Trigonal Zr2Nb3Fe from first principles

The starting structure is a guess, made by putting other elements into another crystal's structure, and relaxing or resizing it with learned potentials.

Our DFT code relaxed the cell in r2SCAN, with our DFT code's soft PAW datasets, plane waves to 500 eV, Gaussian smearing of 0.1 eV. That geometry also served for TASK (VASP). A copy was also relaxed with PBEsol (our DFT code) and the machine-learned potential PET-OMat-S.

Computing times, on virtual CPUs of a shared AMD EPYC server
Method | k-points | One run
r2SCAN (our DFT code) | 9×9×9 | 53 s on 1 CPU
r2SCAN (VASP) | 9×9×9 | not given
PBEsol (our DFT code) | 9×9×9 | 39 s on 1 CPU
TASK (VASP) | 9×9×9 | not given
r2SCAN+rVV10 (our DFT code) | 9×9×9 | 32 s on 1 CPU
HSE06 (our DFT code) | 9×9×9 | 50 s on 8 CPUs
HISS (our DFT code) | 9×9×9 | 62 s on 8 CPUs
PET-OMat-S | n/a | under 1 s on 1 CPU
One run is the wall time to compute the 6-atom cell from scratch, at fixed geometry with those k-points, plus any analysis of its bands, orbitals and charges, which differs between methods.

The properties listed below are for a state with no moment on Fe. TASK is a meta-GGA for band gaps, whose exchange depends strongly on the kinetic energy density, with LDA correlation. The density of states is a broadened average over interpolated bands, and can be 20% or more from the value at the Fermi level itself. The k-mesh alone can make changes of about 3% in the density of states, so its trend here is hardly resolved.

Trigonal, R-3m (No. 166, hexagonal axes), with a = 5.597 Å, c = 12.327 Å
Fe 3a (0, 0, 0)
Zr 6c (0, 0, 0.3746)
Nb 9d (0, 1/2, 1/2)

Formation energy (eV/atom): r2SCAN gives 0.016, PBEsol gives −0.075, PET-OMat-S gives −0.047
Bulk modulus (GPa): PBEsol gives 161, PET-OMat-S gives 146
Density of states within 0.4 eV of E_F (states/eV per atom): r2SCAN gives 0.86, PBEsol gives 0.93, TASK gives 0.79
Shear modulus (GPa): PBEsol gives 51, PET-OMat-S gives 52

The hybrid HSE06 in our DFT code disagrees on the formation energy, giving 0.144 eV/atom.

At 0 K, PBEsol finds no imaginary vibration at the zone centre.